Relaxed structures from a DFT study of a regular Hf-O bond near the interface of amorphous HfO2 on monolayer WSe2

They can include metastable forms and reference structures, such as a clean host or a free molecule. Learned potentials proposed many of the starting structures, and made any amorphous part.

A reaction's end (H10Hf50O105Se32W16), relaxed in HSE06+D3(BJ):
213
Lattice="13.1978 0 0 0 11.4296 0 0 0 20.1295" pbc="T T T"
Se 8.718 0.723 1.516
Se 12.019 0.726 1.547
Se 7.029 3.571 1.526
Se 10.381 3.574 1.527
Se 8.704 6.447 1.521
Se 7.062 9.309 1.541
Se 10.374 9.299 1.546
Se 2.084 0.713 1.59
Se 5.374 0.742 1.579
Se 3.716 3.55 1.596
Se 0.457 3.582 1.564
Se 2.084 6.439 1.594
Se 5.343 6.426 1.555
Se 12.029 6.421 1.574
Se 0.453 9.283 1.57
Se 3.703 9.325 1.59
W 2.076 2.61 3.242
W 5.397 2.644 3.221
W 8.71 2.633 3.162
W 12.001 2.631 3.204
W 0.443 5.476 3.237
W 3.717 5.468 3.223
W 7.048 5.485 3.161
W 10.354 5.478 3.18
W 2.092 8.345 3.242
W 12.001 8.331 3.215
W 5.386 8.364 3.173
W 8.708 8.35 3.177
W 0.448 11.188 3.225
W 3.738 11.206 3.245
W 7.065 11.216 3.181
W 10.358 11.209 3.191
Se 8.705 0.742 4.825
Se 12.001 0.733 4.842
Se 7.083 3.599 4.821
Se 10.335 3.583 4.838
Se 5.397 6.45 4.795
Se 8.694 6.434 4.81
Se 7.052 9.302 4.824
Se 10.342 9.301 4.847
Se 2.082 0.707 4.902
Se 5.433 0.739 4.872
Se 0.426 3.575 4.888
Se 3.726 3.57 4.874
Se 2.08 6.436 4.881
Se 11.975 6.427 4.875
Se 0.436 9.287 4.89
Se 3.765 9.289 4.874
H 5.776 6.594 7.007
O 5.409 3.347 7.286
H 2.689 5.404 7.296
H 8.489 7.02 7.315
H 9.996 10.918 7.338
O 10.555 0.263 7.412
H 11.488 11.332 7.599
O 3.444 5.872 7.667
H 0.221 0.274 7.756
O 0.879 2.049 7.824
O 11.012 2.816 7.858
O 6.034 6.275 7.88
O 3.186 9.222 7.916
O 12.956 10.864 7.917
O 8.372 7.681 8.006
Hf 5.894 1.63 8.109
O 3.976 0.886 8.275
O 7.904 1.167 8.38
O 0.071 5.117 8.363
O 1.008 7.755 8.529
Hf 12.724 3.295 8.666
Hf 4.964 4.633 8.736
Hf 2.993 7.519 8.918
O 11.83 8.572 8.913
Hf 9.877 1.754 9.013
O 10.651 6.279 8.965
O 5.951 11.073 9.018
Hf 2.35 1.806 9.089
O 3.217 3.648 9.287
Hf 0.433 9.601 9.339
Hf 4.019 10.367 9.278
Hf 9.942 8.132 9.393
O 5.038 8.434 9.438
Hf 12.723 6.651 9.518
Hf 6.782 7.418 9.484
O 8.919 3.538 9.634
O 5.875 2.828 9.708
O 1.976 11.251 9.662
O 9.789 11.038 9.78
O 8.054 9.08 9.908
Hf 7.742 11.103 9.926
O 6.401 5.451 10.144
O 3.928 5.983 10.215
O 11.458 1.472 10.3
O 0.887 2.886 10.288
O 11.694 3.964 10.431
O 2.366 8.957 10.389
Hf 9.995 5.09 10.56
O 1.449 6.227 10.647
O 8.814 6.924 10.764
Hf 7.386 3.178 11.026
Hf 2.29 4.448 10.994
O 12.981 10.782 11.001
O 8.34 1.304 11.079
O 3.037 1.624 11.138
O 13.14 8.221 11.057
O 11.518 6.29 11.321
O 10.432 8.971 11.271
O 4.261 10.649 11.394
Hf 11.032 11.162 11.427
O 6.387 7.74 11.633
O 7.064 10.398 11.748
Hf 1.713 11.299 11.783
Hf 12.61 2.738 11.856
Hf 5.184 5.99 11.86
Hf 1.734 7.834 12.005
O 8.898 4.275 12.088
Hf 8.421 8.652 12.123
O 6.299 1.842 12.305
O 0.876 4.244 12.445
O 3.739 4.592 12.371
Hf 4.419 1.181 12.472
O 6.369 4.395 12.46
O 3.767 7.764 12.464
Hf 5.252 9.287 12.608
Hf 11.697 7.734 12.65
O 11.27 1.295 12.785
O 0.759 1.355 12.755
O 9.373 10.673 12.937
O 1.41 9.639 12.999
Hf 7.642 0.468 13.16
O 2.94 0.195 13.42
O 11.805 3.746 13.426
O 0.471 7.142 13.464
O 9.762 8.077 13.574
O 11.912 9.617 13.584
O 5.593 11.235 13.632
O 7.115 8.881 13.747
O 8.537 2.231 13.781
Hf 7.847 4.227 13.89
O 3.753 2.478 13.98
O 5.211 6.26 14.012
O 8.008 6.219 14.085
O 11.482 6.254 14.149
Hf 0.07 5.109 14.196
Hf 10.514 2.418 14.287
Hf 4.283 4.368 14.449
Hf 1.933 1.639 14.503
O 2.649 5.576 14.606
O 4.729 8.966 14.634
Hf 0.443 9.635 14.821
Hf 10.267 10.02 14.843
O 0.732 3.213 14.926
O 6.252 3.89 15.071
O 9.594 4.245 15.129
Hf 6.61 7.473 15.093
O 7.68 11.29 15.137
Hf 9.779 6.479 15.177
Hf 3.407 7.295 15.244
O 10.18 0.663 15.325
O 1.31 11.325 15.434
Hf 5.614 10.688 15.579
O 1.838 8.519 15.726
O 12.039 10.375 15.911
O 10.24 8.314 15.986
O 11.498 2.58 16.125
O 13.082 5.221 16.243
O 7.955 6.844 16.431
O 5.121 7.013 16.357
O 2.335 2.084 16.51
O 4.232 3.984 16.539
O 6.071 1.104 16.64
O 6.605 9.279 16.608
O 4.015 11.049 16.833
Hf 8.337 0.728 16.927
O 8.136 2.806 16.877
Hf 0.209 3.242 16.951
Hf 11.421 0.53 17.138
Hf 6.209 3.381 17.058
O 10.158 5.775 17.112
O 2.876 6.644 17.075
O 9.699 10.54 17.105
O 12.7 7.952 17.184
Hf 10.072 3.675 17.295
Hf 1.964 0.161 17.435
O 0.102 1.179 17.594
Hf 1.553 7.986 17.859
Hf 10.808 8.797 17.886
O 9.974 1.623 18
O 6.45 5.127 18.015
Hf 3.223 3.118 18.105
Hf 12.314 6.073 18.096
O 11.861 4.025 18.234
Hf 4.698 6.481 18.21
Hf 8.17 6.405 18.317
O 1.382 9.948 18.302
Hf 5.101 0.497 18.422
O 1.42 3.743 18.406
O 7.338 11.416 18.509
O 5.241 2.573 18.648
O 8.809 8.362 18.607
Hf 7.024 9.381 18.567
O 11.788 10.473 18.67
O 3.137 1.127 18.803
H 12.742 10.346 18.825
O 8.963 4.53 18.944
O 6.42 7.45 18.902
O 3.56 8.069 18.927
O 0.798 6.571 18.989
O 3.602 4.99 19.134
O 11.057 7.243 19.078
H 2.682 5.298 19.238
H 4.036 8.895 19.173
O 5.244 10.102 19.194
H 8.421 3.966 19.504

A reaction's end (H10Hf50O105Se32W16), relaxed in HSE06+D3(BJ):
213
Lattice="13.1978 0 0 0 11.4296 0 0 0 20.1295" pbc="T T T"
Se 8.651 0.694 1.513
Se 6.962 3.55 1.516
Se 10.318 3.544 1.532
Se 5.278 6.403 1.548
Se 8.642 6.42 1.522
Se 6.999 9.279 1.537
Se 10.308 9.273 1.547
Se 2.006 0.683 1.589
Se 5.3 0.717 1.571
Se 11.947 0.698 1.558
Se 3.638 3.524 1.587
Se 0.378 3.552 1.568
Se 2.013 6.413 1.593
Se 11.959 6.394 1.577
Se 0.38 9.259 1.575
Se 3.632 9.301 1.587
W 2.002 2.582 3.238
W 5.326 2.622 3.209
W 8.638 2.608 3.155
W 11.927 2.598 3.217
W 0.373 5.447 3.239
W 3.65 5.444 3.216
W 10.286 5.447 3.184
W 6.979 5.461 3.156
W 2.023 8.318 3.24
W 5.318 8.338 3.168
W 8.644 8.325 3.179
W 11.93 8.304 3.219
W 0.372 11.161 3.236
W 3.665 11.181 3.242
W 6.991 11.19 3.17
W 10.287 11.178 3.197
Se 8.625 0.714 4.808
Se 7.012 3.572 4.812
Se 10.258 3.552 4.845
Se 5.33 6.425 4.791
Se 8.625 6.407 4.809
Se 6.982 9.278 4.819
Se 2.013 0.683 4.903
Se 5.364 0.72 4.864
Se 11.918 0.697 4.866
Se 0.357 3.548 4.891
Se 3.652 3.545 4.862
Se 2.014 6.408 4.879
Se 11.906 6.399 4.878
Se 0.366 9.256 4.894
Se 3.696 9.264 4.87
Se 10.273 9.273 4.857
H 5.784 6.615 7.009
O 5.295 3.383 7.231
H 2.71 5.465 7.248
H 8.506 7.019 7.309
O 10.109 0.483 7.427
H 8.399 0.736 7.422
H 10.927 11.405 7.386
H 0.223 0.305 7.66
O 3.45 5.908 7.672
O 0.912 2.109 7.813
O 13.085 10.844 7.836
O 11.062 2.948 7.903
O 6.055 6.282 7.873
O 3.205 9.239 7.931
Hf 5.773 1.665 8.01
O 8.387 7.681 7.997
O 7.886 1.181 8.136
O 3.941 0.886 8.215
O 0.129 5.184 8.402
O 1.035 7.793 8.531
Hf 12.778 3.363 8.671
Hf 4.959 4.663 8.727
Hf 3.002 7.536 8.943
O 11.865 8.626 8.928
Hf 9.987 1.768 9.019
O 10.693 6.345 8.961
O 5.972 11.147 8.997
Hf 2.347 1.827 9.092
O 3.238 3.661 9.303
Hf 0.476 9.661 9.283
Hf 4.049 10.377 9.28
Hf 9.968 8.2 9.359
O 5.088 8.468 9.434
Hf 12.742 6.718 9.536
Hf 6.819 7.413 9.477
O 5.899 2.823 9.614
O 8.909 3.606 9.563
O 2.024 11.277 9.669
O 8.063 9.094 9.888
O 9.811 11.023 9.852
Hf 7.757 11.101 9.92
O 6.435 5.422 10.138
O 3.982 6.006 10.197
O 11.539 1.449 10.294
O 0.918 2.905 10.299
O 11.693 3.95 10.444
O 2.4 8.988 10.408
Hf 10.011 5.109 10.512
O 1.516 6.269 10.639
O 8.823 6.947 10.728
O 8.338 1.389 10.869
Hf 7.392 3.248 10.948
Hf 2.307 4.472 10.998
O 13.039 10.776 10.988
O 3.083 1.636 11.134
O 13.159 8.215 11.086
O 11.541 6.278 11.326
O 10.455 8.953 11.274
O 4.304 10.662 11.391
Hf 11.09 11.136 11.437
O 6.416 7.744 11.626
O 7.111 10.426 11.727
Hf 1.758 11.299 11.781
Hf 12.632 2.74 11.852
Hf 5.21 6.001 11.86
O 8.902 4.301 12.046
Hf 1.752 7.856 12.015
Hf 8.452 8.65 12.111
O 6.355 1.839 12.255
O 0.891 4.271 12.439
O 3.754 4.617 12.368
Hf 4.465 1.199 12.463
O 6.368 4.397 12.456
O 3.799 7.774 12.458
Hf 11.721 7.723 12.648
Hf 5.274 9.289 12.602
O 0.798 1.36 12.748
O 11.295 1.294 12.775
O 9.393 10.685 12.935
O 1.441 9.655 13.011
Hf 7.668 0.47 13.175
O 2.986 0.203 13.418
O 11.835 3.74 13.434
O 0.498 7.16 13.488
O 9.777 8.077 13.571
O 11.929 9.63 13.566
O 5.629 11.245 13.624
O 8.577 2.227 13.733
O 7.137 8.89 13.732
Hf 7.869 4.222 13.856
O 3.788 2.489 13.971
O 5.236 6.269 14.011
O 8.023 6.214 14.077
Hf 0.094 5.113 14.199
O 11.503 6.25 14.152
Hf 10.543 2.415 14.283
Hf 4.314 4.376 14.445
Hf 1.967 1.64 14.497
O 2.675 5.581 14.605
O 4.75 8.975 14.626
Hf 0.463 9.633 14.817
Hf 10.29 10.018 14.836
O 0.765 3.218 14.924
O 6.284 3.883 15.059
O 9.607 4.233 15.113
Hf 6.632 7.481 15.086
O 7.694 11.306 15.133
Hf 9.794 6.474 15.169
Hf 3.426 7.3 15.245
O 10.202 0.66 15.319
O 1.33 11.327 15.427
Hf 5.624 10.695 15.576
O 1.862 8.527 15.732
O 12.059 10.371 15.905
O 10.262 8.31 15.979
O 11.519 2.577 16.123
O 13.104 5.22 16.245
O 7.974 6.854 16.424
O 5.143 7.027 16.354
O 2.362 2.082 16.506
O 4.257 3.989 16.532
O 6.086 1.101 16.643
O 6.624 9.292 16.602
O 4.029 11.05 16.83
Hf 8.355 0.722 16.938
O 8.157 2.796 16.874
Hf 0.231 3.24 16.947
Hf 6.23 3.379 17.05
Hf 11.441 0.527 17.132
O 10.17 5.765 17.099
O 2.894 6.642 17.072
O 9.716 10.537 17.097
O 12.717 7.951 17.184
Hf 10.09 3.671 17.29
Hf 1.98 0.159 17.431
O 0.122 1.177 17.588
Hf 1.57 7.985 17.859
Hf 10.822 8.795 17.88
O 9.993 1.615 17.998
O 6.473 5.127 18.002
Hf 3.244 3.117 18.101
Hf 12.33 6.07 18.093
O 11.877 4.022 18.229
Hf 4.716 6.477 18.204
Hf 8.19 6.406 18.311
O 1.399 9.947 18.301
Hf 5.113 0.496 18.425
O 1.439 3.738 18.404
O 7.352 11.412 18.516
O 5.258 2.574 18.642
O 8.82 8.365 18.602
Hf 7.032 9.377 18.567
O 11.803 10.47 18.665
O 3.152 1.127 18.802
H 12.757 10.342 18.823
O 8.98 4.528 18.936
O 6.436 7.445 18.899
O 3.576 8.063 18.924
O 0.811 6.569 18.986
O 3.622 4.987 19.128
O 11.058 7.233 19.064
H 2.703 5.294 19.239
H 4.051 8.889 19.172
O 5.25 10.098 19.187
H 8.441 3.965 19.5
